Relaxed structures from a DFT study of interstitial Si in TiSi2 (Fddd)

They can include metastable forms and reference structures, such as a clean host or a free molecule. Learned potentials proposed many of the starting structures, and made any amorphous part.

A periodic cell (64 Si and 32 Ti atoms), relaxed in r2SCAN:
96
Lattice="0 8.2276 8.5219 0 -8.2276 8.5219 9.5573 -8.2276 0" pbc="T T T"
Ti 4.779 -4.114 0
Si 8.363 -8.948 2.131
Ti 8.363 -6.171 2.131
Si 5.973 -4.834 2.131
Si 3.584 -3.394 2.131
Ti 1.195 -2.057 2.131
Si 1.195 0.72 2.131
Si 7.168 -9.565 4.261
Ti 4.779 -8.228 4.261
Si 7.168 -6.891 4.261
Si 4.779 -5.451 4.261
Ti 2.389 -4.114 4.261
Ti 7.168 -4.114 4.261
Si 0 -2.777 4.261
Si 4.779 -2.777 4.261
Si 2.389 -1.337 4.261
Ti 0 0 4.261
Ti 4.779 0 4.261
Si 2.389 1.337 4.261
Si 0 2.777 4.261
Si 8.363 -13.062 6.391
Ti 8.363 -10.284 6.391
Si 5.973 -8.948 6.391
Si 3.584 -7.508 6.391
Si 8.363 -7.508 6.391
Ti 1.195 -6.171 6.391
Ti 5.973 -6.171 6.391
Si 3.584 -4.834 6.391
Si 8.363 -4.834 6.391
Si 1.195 -3.394 6.391
Si 5.973 -3.394 6.391
Ti 3.584 -2.057 6.391
Ti 8.363 -2.057 6.391
Si 1.195 -0.72 6.391
Si 5.973 -0.72 6.391
Si 3.584 0.72 6.391
Ti 1.195 2.057 6.391
Si 1.195 4.834 6.391
Si 7.168 -13.678 8.522
Si 7.168 -11.005 8.522
Si 4.779 -9.565 8.522
Ti 2.389 -8.228 8.522
Ti 7.168 -8.228 8.522
Si 0 -6.891 8.522
Si 4.779 -6.891 8.522
Si 2.389 -5.451 8.522
Si 7.168 -5.451 8.522
Ti 0 -4.114 8.522
Ti 4.779 -4.114 8.522
Si 2.389 -2.777 8.522
Si 7.168 -2.777 8.522
Si 0 -1.337 8.522
Si 4.779 -1.337 8.522
Ti 2.389 0 8.522
Ti 7.168 0 8.522
Si 0 1.337 8.522
Si 4.779 1.337 8.522
Si 2.389 2.777 8.522
Ti 0 4.114 8.522
Si 2.389 5.451 8.522
Si 0 6.891 8.522
Si 8.363 -11.621 10.652
Ti 5.973 -10.284 10.652
Si 3.584 -8.948 10.652
Si 8.363 -8.948 10.652
Si 5.973 -7.508 10.652
Ti 3.584 -6.171 10.652
Ti 8.363 -6.171 10.652
Si 1.195 -4.834 10.652
Si 5.973 -4.834 10.652
Si 3.584 -3.394 10.652
Si 8.363 -3.394 10.652
Ti 1.195 -2.057 10.652
Ti 5.973 -2.057 10.652
Si 3.584 -0.72 10.652
Si 1.195 0.72 10.652
Si 5.973 0.72 10.652
Ti 3.584 2.057 10.652
Si 1.195 3.394 10.652
Si 7.168 -9.565 12.783
Si 7.168 -6.891 12.783
Si 4.779 -5.451 12.783
Ti 2.389 -4.114 12.783
Ti 7.168 -4.114 12.783
Si 0 -2.777 12.783
Si 4.779 -2.777 12.783
Si 2.389 -1.337 12.783
Ti 0 0 12.783
Si 2.389 1.337 12.783
Si 0 2.777 12.783
Si 8.363 -7.508 14.913
Ti 5.973 -6.171 14.913
Si 3.584 -4.834 14.913
Si 5.973 -3.394 14.913
Ti 3.584 -2.057 14.913
Si 1.195 -0.72 14.913

A periodic cell (65 Si and 32 Ti atoms), relaxed in r2SCAN:
97
Lattice="0 8.2276 8.5219 0 -8.2276 8.5219 9.5573 -8.2276 0" pbc="T T T"
Ti 4.777 -4.114 0.003
Si 8.383 -8.906 2.127
Ti 8.386 -6.148 2.096
Si 5.971 -4.811 2.123
Si 3.585 -3.376 2.13
Ti 1.195 -2.054 2.124
Si 1.186 0.73 2.15
Si 6.987 -6.584 4.044
Si 7.23 -9.726 4.152
Si 2.48 -1.368 4.177
Ti 4.798 -8.223 4.271
Si 9.549 -5.46 4.279
Si 4.72 -5.396 4.256
Ti 2.393 -4.114 4.258
Ti 7.166 -4.059 4.264
Si 0.033 -2.809 4.255
Si 4.795 -2.777 4.254
Ti 0.006 -0.007 4.321
Si 2.406 1.341 4.263
Si 7.428 -7.962 5.766
Si 1.46 -0.949 6.252
Si 8.364 -13.095 6.391
Ti 8.364 -10.329 6.391
Si 3.557 -7.505 6.396
Ti 1.192 -6.181 6.392
Ti 5.91 -6.121 6.379
Si 3.566 -4.844 6.403
Si 8.364 -4.82 6.391
Si 1.206 -3.453 6.409
Si 5.981 -3.373 6.4
Ti 3.622 -2.094 6.39
Ti 8.364 -2.059 6.391
Si 5.981 -0.724 6.385
Si 3.613 0.723 6.386
Ti 1.26 2.107 6.403
Si 1.189 4.855 6.382
Si 5.711 -9.177 6.529
Si 9.302 -7.963 7.019
Si 7.161 -13.688 8.516
Ti 9.55 -12.358 8.523
Si 7.137 -11.037 8.528
Ti 2.375 -8.22 8.533
Ti 7.164 -8.235 8.461
Si 0.003 -6.9 8.515
Si 4.764 -6.886 8.519
Si 2.382 -5.458 8.53
Si 7.178 -5.46 8.503
Ti 4.778 -4.113 8.52
Si 2.402 -2.796 8.536
Si 7.166 -2.778 8.524
Si 4.777 -1.323 8.515
Si 9.555 -1.327 8.521
Ti 2.372 0.004 8.511
Ti 7.169 0.001 8.516
Si 4.772 1.341 8.516
Si 2.45 2.832 8.526
Ti 0.004 4.169 8.518
Si 2.376 5.45 8.528
Si 9.496 -9.727 8.631
Si 4.691 -9.595 8.604
Si 0.183 1.645 8.739
Si 5.984 -7.498 10.632
Si 5.972 -4.833 10.645
Ti 5.963 -2.053 10.637
Si 5.95 0.678 10.61
Si 8.368 -11.606 10.653
Ti 5.975 -10.282 10.658
Si 3.585 -8.89 10.652
Si 8.344 -8.906 10.655
Ti 3.585 -6.169 10.652
Ti 8.342 -6.148 10.686
Si 1.198 -4.833 10.659
Si 3.585 -3.397 10.652
Si 8.359 -3.378 10.651
Ti 1.207 -2.053 10.667
Si 3.585 -0.717 10.652
Si 1.22 0.678 10.694
Ti 3.585 2.066 10.652
Si 1.198 3.417 10.659
Si 7.173 -9.554 12.783
Ti 4.795 -8.22 12.771
Si 7.167 -6.9 12.789
Si 4.788 -5.458 12.774
Ti 2.392 -4.113 12.784
Ti 7.177 -4.13 12.781
Si 0.004 -2.779 12.78
Si 4.768 -2.796 12.768
Si 2.393 -1.323 12.789
Ti 0.001 0.001 12.788
Si 2.398 1.341 12.788
Si 0.009 2.767 12.788
Si 8.364 -7.515 14.913
Ti 5.978 -6.18 14.912
Si 3.604 -4.844 14.901
Si 5.964 -3.453 14.895
Ti 3.549 -2.094 14.914
Si 1.189 -0.724 14.919

A periodic cell (65 Si and 32 Ti atoms), relaxed in r2SCAN:
97
Lattice="0 8.2276 8.5219 0 -8.2276 8.5219 9.5573 -8.2276 0" pbc="T T T"
Si 8.36 -8.954 2.13
Ti 8.363 -6.173 2.126
Si 5.973 -4.848 2.122
Si 3.604 -3.383 2.145
Ti 1.194 -2.058 2.131
Si 1.196 0.73 2.122
Si 7.153 -6.854 4.244
Ti 7.149 -4.104 4.232
Ti 0.02 -0.015 4.232
Si 0.016 2.736 4.244
Si 7.17 -9.575 4.257
Si 4.789 -5.449 4.272
Ti 2.394 -4.119 4.265
Si 0.001 -2.792 4.255
Si 4.782 -2.777 4.268
Si 2.387 -1.341 4.268
Ti 4.774 0.001 4.265
Si 2.38 1.331 4.272
Si 8.245 -7.784 6.22
Si 8.481 -4.561 6.22
Si 8.368 -13.075 6.399
Ti 8.36 -10.328 6.399
Si 5.925 -8.992 6.379
Si 3.542 -7.525 6.351
Ti 1.187 -6.17 6.389
Ti 5.982 -6.18 6.431
Si 3.575 -4.84 6.395
Si 1.192 -3.392 6.384
Si 5.975 -3.401 6.404
Ti 3.584 -2.059 6.393
Ti 8.367 -2.018 6.4
Si 1.194 -0.717 6.404
Si 5.976 -0.726 6.385
Si 3.594 0.722 6.395
Ti 1.186 2.062 6.431
Si 1.244 4.875 6.379
Si 8.364 -6.173 7.823
Si 9.552 -15.118 8.519
Si 7.174 -13.682 8.519
Ti 4.802 -12.33 8.521
Ti 9.554 -12.338 8.522
Si 7.17 -11.033 8.53
Si 4.761 -9.591 8.533
Ti 7.113 -8.286 8.512
Ti 2.366 -8.243 8.521
Si 4.599 -7.043 8.468
Si 2.366 -5.446 8.523
Ti 4.723 -4.079 8.532
Si 2.372 -2.79 8.509
Si 7.16 -2.768 8.518
Si 0.008 -1.35 8.518
Si 4.796 -1.328 8.509
Si 9.556 -1.311 8.53
Ti 2.446 -0.039 8.532
Ti 7.172 -0.007 8.522
Si 4.803 1.328 8.523
Si 2.57 2.927 8.467
Ti 0.056 4.169 8.512
Si 2.408 5.474 8.533
Si 6.473 -5.738 8.959
Si 0.698 1.622 8.96
Si 8.387 -8.939 10.633
Ti 8.363 -6.173 10.604
Si 8.339 -3.406 10.634
Si 8.366 -11.619 10.652
Ti 5.975 -10.287 10.653
Si 3.564 -8.962 10.667
Si 5.971 -7.574 10.685
Ti 3.574 -6.17 10.659
Si 1.192 -4.839 10.652
Si 3.539 -3.363 10.657
Ti 1.196 -2.09 10.651
Ti 5.972 -2.029 10.651
Si 3.63 -0.755 10.657
Si 5.977 0.721 10.652
Ti 3.594 2.052 10.659
Si 1.197 3.458 10.686
Si 5.821 -4.614 10.827
Si 1.347 0.495 10.828
Si 9.555 -10.999 12.779
Si 7.167 -9.554 12.777
Ti 9.541 -8.238 12.807
Si 7.178 -6.882 12.773
Si 4.767 -5.509 12.806
Si 9.547 -5.464 12.773
Ti 2.391 -4.112 12.779
Ti 7.184 -4.107 12.807
Si 4.779 -2.776 12.785
Si 2.39 -1.342 12.785
Ti 4.778 -0.006 12.779
Si 2.401 1.391 12.806
Si 8.358 -7.498 14.921
Ti 5.982 -6.175 14.911
Si 3.627 -4.82 14.873
Si 5.977 -3.399 14.914
Ti 3.584 -2.059 14.906
Si 1.192 -0.718 14.914

A periodic cell (65 Si and 32 Ti atoms), relaxed in r2SCAN:
97
Lattice="0 8.2276 8.5219 0 -8.2276 8.5219 9.5573 -8.2276 0" pbc="T T T"
Si 8.639 -9.176 1.998
Ti 8.44 -6.12 2.148
Si 5.986 -4.819 2.136
Si 3.604 -3.372 2.145
Ti 1.244 -2.093 2.135
Si 1.236 0.724 2.131
Si 6.923 -7.961 2.762
Si 4.801 -5.458 4.247
Ti 9.552 -8.222 4.256
Ti 2.401 -4.112 4.265
Ti 7.184 -4.057 4.263
Si 0.025 -2.795 4.281
Si 4.789 -2.777 4.269
Si 2.4 -1.322 4.26
Si 2.395 1.342 4.261
Si 0.072 2.833 4.271
Si 7.119 -9.725 4.375
Si 7.363 -6.582 4.483
Si 8.379 -13.059 6.404
Ti 8.387 -10.279 6.412
Si 5.967 -8.905 6.4
Si 3.607 -7.497 6.377
Si 8.4 -7.549 6.439
Ti 1.208 -6.168 6.397
Ti 5.964 -6.147 6.431
Si 3.595 -4.832 6.39
Si 8.378 -4.81 6.404
Si 1.208 -3.396 6.397
Si 5.982 -3.377 6.396
Ti 3.586 -2.052 6.381
Ti 8.375 -2.053 6.391
Si 1.208 -0.716 6.397
Si 6.006 -0.677 6.394
Si 3.573 0.679 6.355
Ti 1.208 2.067 6.397
Si 1.208 4.853 6.397
Si 4.61 1.645 8.31
Si 4.854 -1.498 8.418
Si 0.102 6.861 8.445
Si 7.172 -13.686 8.546
Ti 4.789 -12.285 8.531
Si 7.184 -11.005 8.525
Si 4.795 -9.553 8.528
Ti 2.418 -8.219 8.517
Ti 7.181 -8.226 8.533
Si 0.029 -6.885 8.53
Si 4.79 -6.899 8.534
Si 2.411 -5.457 8.519
Si 7.189 -5.459 8.533
Ti 0.015 -4.112 8.529
Ti 4.8 -4.129 8.526
Si 2.39 -2.795 8.513
Si 7.213 -2.808 8.521
Si 0.016 -1.322 8.534
Ti 2.421 0.005 8.538
Si 0.021 1.342 8.533
Si 2.343 2.833 8.522
Ti 0.015 4.115 8.524
Si 2.417 5.452 8.521
Ti 7.186 -0.006 8.588
Si 5.05 0.266 10.031
Si 8.369 -11.599 10.649
Si 1.227 -4.843 10.646
Si 3.587 -3.452 10.64
Ti 3.533 2.108 10.646
Ti 5.986 -10.286 10.658
Si 3.604 -8.951 10.652
Si 8.369 -8.951 10.664
Si 5.987 -7.514 10.658
Ti 3.6 -6.179 10.657
Ti 8.373 -6.179 10.659
Si 5.987 -4.866 10.658
Si 8.386 -3.452 10.675
Ti 1.171 -2.093 10.659
Ti 5.987 -2.1 10.658
Si 1.179 0.724 10.663
Si 1.188 3.385 10.67
Si 3.333 -0.948 10.796
Ti 4.787 -0.006 12.727
Si 9.556 -11.004 12.795
Si 7.177 -9.553 12.788
Ti 4.792 -8.226 12.782
Ti 9.555 -8.219 12.8
Si 7.183 -6.899 12.782
Si 4.784 -5.459 12.783
Ti 2.4 -4.113 12.791
Ti 7.173 -4.129 12.79
Si 4.76 -2.808 12.795
Si 2.387 1.343 12.786
Si 0.005 2.771 12.797
Si 2.313 -1.367 12.871
Si 8.367 -7.497 14.938
Ti 6.009 -6.147 14.885
Si 3.595 -4.81 14.912
Si 5.991 -3.377 14.92
Ti 3.598 -2.053 14.925
Si 1.208 -0.662 14.919

A periodic cell (65 Si and 32 Ti atoms), relaxed in r2SCAN:
97
Lattice="0 8.2276 8.5219 0 -8.2276 8.5219 9.5573 -8.2276 0" pbc="T T T"
Si 8.374 -8.952 2.131
Ti 8.382 -6.135 2.127
Si 5.967 -4.776 2.109
Si 3.567 -3.361 2.126
Ti 1.181 -2.048 2.127
Si 1.185 0.723 2.133
Si 6.22 -7.28 2.264
Si 2.371 -1.329 4.25
Si 9.549 -10.999 4.265
Si 7.167 -9.57 4.254
Ti 9.556 -8.237 4.268
Si 7.24 -6.861 4.34
Si 9.555 -5.451 4.264
Si 4.794 -5.42 4.263
Ti 2.381 -4.098 4.258
Ti 7.153 -4.115 4.26
Si 4.77 -2.768 4.251
Ti 4.762 -0.002 4.251
Si 2.376 1.325 4.256
Si 5.981 -0.679 6.345
Si 8.346 -13.06 6.387
Ti 8.346 -10.287 6.387
Si 5.947 -8.959 6.367
Si 3.587 -7.551 6.39
Si 8.346 -7.566 6.387
Ti 1.166 -6.176 6.403
Ti 5.955 -6.174 6.393
Si 3.562 -4.851 6.388
Si 8.346 -4.853 6.387
Si 1.175 -3.396 6.394
Si 5.959 -3.418 6.38
Ti 3.545 -2.08 6.354
Ti 8.346 -2.067 6.387
Si 1.187 -0.731 6.407
Si 3.547 0.677 6.385
Ti 1.179 2.053 6.381
Si 1.175 4.809 6.394
Si 4.944 -1.645 8.301
Si 9.451 -6.861 8.435
Si 4.7 1.497 8.409
Si 9.538 -15.133 8.524
Si 7.163 -13.661 8.503
Ti 9.539 -12.344 8.519
Si 7.143 -10.999 8.509
Si 4.764 -9.556 8.524
Si 9.525 -9.57 8.52
Ti 2.373 -8.229 8.524
Ti 7.135 -8.236 8.507
Si 4.758 -6.902 8.518
Si 2.37 -5.45 8.516
Si 7.137 -5.451 8.511
Ti 4.764 -4.17 8.521
Ti 9.538 -4.115 8.515
Si 2.382 -2.769 8.537
Si 7.211 -2.833 8.513
Si 9.533 -1.342 8.523
Ti 7.133 -0.006 8.528
Si 2.341 2.808 8.511
Ti 4.754 4.129 8.517
Si 2.365 5.459 8.523
Ti 2.368 0.006 8.579
Si 4.503 -0.267 10.022
Si 0.914 0.948 10.51
Si 8.326 -11.613 10.636
Ti 5.953 -10.276 10.647
Si 8.318 -8.951 10.643
Si 3.567 -8.941 10.648
Si 5.95 -7.505 10.642
Ti 3.567 -6.17 10.648
Ti 8.309 -6.135 10.647
Si 1.185 -4.856 10.639
Si 3.567 -3.409 10.648
Ti 6.021 -2.108 10.636
Ti 3.567 2.1 10.648
Si 5.95 -4.856 10.657
Si 8.366 -3.385 10.66
Ti 1.114 -2.108 10.66
Si 1.168 3.452 10.666
Si 2.63 -0.266 11.275
Ti 4.767 0.006 12.718
Si 9.481 -11.061 12.784
Si 7.159 -9.57 12.773
Si 7.154 -6.905 12.772
Si 4.764 -5.45 12.781
Si 9.528 -5.433 12.793
Ti 2.37 -4.17 12.775
Ti 7.153 -4.116 12.777
Si 4.753 -2.769 12.76
Ti 0.002 -0.006 12.768
Si 2.434 1.498 12.888
Si 2.191 -1.646 12.996
Si 8.346 -7.512 14.909
Ti 5.968 -6.176 14.894
Si 3.572 -4.851 14.908
Si 5.959 -3.396 14.902
Ti 3.59 -2.081 14.943
Si 1.154 -0.679 14.951

A periodic cell (65 Si and 32 Ti atoms), relaxed in r2SCAN:
97
Lattice="0 8.2276 8.5219 0 -8.2276 8.5219 9.5573 -8.2276 0" pbc="T T T"
Si 8.35 -8.945 2.128
Ti 8.358 -6.178 2.128
Si 5.966 -4.854 2.127
Si 3.592 -3.381 2.148
Ti 1.182 -2.048 2.135
Si 1.192 0.722 2.127
Si 7.139 -6.856 4.222
Ti 7.152 -4.125 4.249
Ti 0.018 -0.029 4.23
Si 7.161 -9.595 4.257
Si 4.774 -5.461 4.264
Ti 2.396 -4.125 4.279
Si 0.001 -2.8 4.266
Si 4.774 -2.781 4.264
Si 2.388 -1.345 4.271
Ti 4.774 -0.009 4.264
Si 2.375 1.32 4.284
Si 0.015 2.728 4.261
Si 8.176 -7.823 6.177
Si 8.421 -4.677 6.284
Si 8.362 -13.079 6.395
Ti 8.356 -10.347 6.398
Si 5.909 -9.009 6.39
Si 3.587 -7.519 6.4
Ti 1.19 -6.178 6.401
Ti 5.988 -6.182 6.406
Si 3.582 -4.854 6.401
Si 1.193 -3.399 6.393
Si 5.957 -3.382 6.38
Ti 3.581 -2.065 6.396
Ti 8.366 -2.047 6.394
Si 1.181 -0.718 6.414
Si 5.977 -0.72 6.387
Si 3.595 0.709 6.398
Si 1.223 4.86 6.389
Ti 1.195 2.057 6.456
Si 8.612 -6.439 7.895
Si 2.647 2.999 8.39
Si 9.553 -15.118 8.525
Si 7.17 -13.681 8.519
Ti 4.81 -12.311 8.525
Ti 9.552 -12.346 8.525
Si 7.17 -11.032 8.535
Si 4.755 -9.561 8.537
Si 9.553 -9.585 8.525
Ti 7.099 -8.284 8.513
Ti 2.382 -8.225 8.527
Si 4.745 -6.9 8.53
Si 2.378 -5.453 8.532
Ti 4.737 -4.084 8.526
Ti 9.553 -4.076 8.525
Si 2.378 -2.805 8.516
Si 7.153 -2.725 8.508
Si 4.793 -1.334 8.513
Si 9.553 -1.31 8.525
Ti 2.449 -0.056 8.537
Ti 7.167 0.003 8.524
Si 4.802 1.327 8.521
Si 2.395 5.503 8.543
Si 6.898 -5.228 8.665
Si 0.928 1.781 9.148
Si 8.367 -8.945 10.637
Ti 8.353 -6.17 10.595
Ti 3.561 2.045 10.646
Si 8.355 -11.627 10.658
Ti 5.967 -10.292 10.655
Si 3.571 -8.948 10.664
Si 5.953 -7.519 10.653
Ti 3.563 -6.185 10.667
Si 1.186 -4.851 10.655
Si 5.878 -4.809 10.74
Si 3.564 -3.4 10.663
Si 8.326 -3.369 10.662
Ti 1.192 -2.119 10.652
Ti 5.966 -2.064 10.659
Si 3.638 -0.782 10.661
Si 5.961 0.709 10.65
Si 1.131 3.547 10.762
Si 1.371 0.407 10.872
Si 9.548 -11.027 12.785
Si 7.161 -9.572 12.779
Ti 9.53 -8.257 12.82
Si 7.173 -6.907 12.767
Si 4.773 -5.515 12.787
Si 9.533 -5.499 12.788
Ti 2.384 -4.123 12.781
Ti 7.165 -4.123 12.792
Si 4.774 -2.802 12.786
Si 2.387 -1.367 12.793
Ti 4.774 -0.017 12.786
Si 2.409 1.372 12.828
Si 3.667 -4.811 14.835
Si 8.356 -7.505 14.924
Ti 5.984 -6.185 14.906
Si 5.983 -3.4 14.91
Ti 3.582 -2.064 14.914
Si 1.198 -0.717 14.922
